Relaxed surfaces of Zr3AlC (Cmcm)

Miller indices refer to the conventional cell with roughly a = 3.4 Å, b = 11.7 Å, c = 9.2 Å. A slab's termination, or an adsorbate's site, needn't be the most stable one. Unless it was free, the lattice is the bulk crystal's, which may come from another functional.

A (010) slab with N2 added as an adsorbate (Al8C8N2Zr24), relaxed in RPBE with the first 22 atoms held:
42
Lattice="6.8449 0 0 0 9.2124 0 0 0 26.7235" pbc="T T F"
Al 0 2.303 6.44
Al 3.422 2.303 6.44
Zr 0 5.077 7.745
Zr 3.422 5.077 7.745
Zr 0 8.742 7.745
Zr 3.422 8.742 7.745
Zr 1.711 2.303 8.713
Zr 5.134 2.303 8.713
C 1.711 4.643 9.139
C 5.134 4.643 9.139
C 1.711 9.175 9.139
C 5.134 9.175 9.139
Zr 1.711 6.909 9.784
Zr 5.134 6.909 9.784
Zr 0 0.365 10.667
Zr 3.422 0.365 10.667
Zr 0 4.241 10.667
Zr 3.422 4.241 10.667
Al 1.711 2.303 12.064
Al 5.134 2.303 12.064
Al 0 6.909 12.159
Al 3.422 6.909 12.159
Zr 1.731 4.97 13.546
Zr 5.114 4.97 13.546
Zr 1.731 8.849 13.546
Zr 5.114 8.849 13.546
Zr 0 2.303 14.387
Zr 3.422 2.303 14.604
C 0 0.031 15.027
C 0 4.575 15.027
C 3.423 4.61 15.097
C 3.422 9.208 15.097
Zr 0 6.909 15.42
Zr 3.423 6.909 15.632
Zr 1.679 0.445 16.511
Zr 5.167 0.444 16.512
Zr 1.678 4.162 16.512
Zr 5.166 4.161 16.511
N 2.717 2.304 16.908
N 4.127 2.302 16.907
Al 1.54 6.91 17.806
Al 5.306 6.908 17.806

A (010) slab with N2 added as an adsorbate (Al8C8N2Zr24), relaxed in RPBE with the first 22 atoms held:
42
Lattice="6.8449 0 0 0 9.2124 0 0 0 26.7235" pbc="T T F"
Al 0 2.303 6.44
Al 3.422 2.303 6.44
Zr 0 5.077 7.745
Zr 3.422 5.077 7.745
Zr 0 8.742 7.745
Zr 3.422 8.742 7.745
Zr 1.711 2.303 8.713
Zr 5.134 2.303 8.713
C 1.711 4.643 9.139
C 5.134 4.643 9.139
C 1.711 9.175 9.139
C 5.134 9.175 9.139
Zr 1.711 6.909 9.784
Zr 5.134 6.909 9.784
Zr 0 0.365 10.667
Zr 3.422 0.365 10.667
Zr 0 4.241 10.667
Zr 3.422 4.241 10.667
Al 1.711 2.303 12.064
Al 5.134 2.303 12.064
Al 0 6.909 12.159
Al 3.422 6.909 12.159
Zr 1.729 4.985 13.559
Zr 5.117 4.979 13.607
Zr 1.729 8.836 13.56
Zr 5.117 8.841 13.607
Zr 6.823 2.305 14.409
Zr 3.44 2.305 14.465
C 0.025 4.624 15.018
C 0.025 9.198 15.019
C 3.392 0.041 15.127
C 3.392 4.57 15.127
Zr 0.025 6.911 15.566
Zr 3.4 6.911 15.618
Zr 1.617 0.571 16.487
Zr 1.617 4.039 16.487
Zr 5.233 0.657 16.551
Zr 5.232 3.955 16.55
N 0.096 2.306 16.936
N 5.76 2.307 17.789
Al 1.673 6.912 17.816
Al 5.186 6.911 17.791
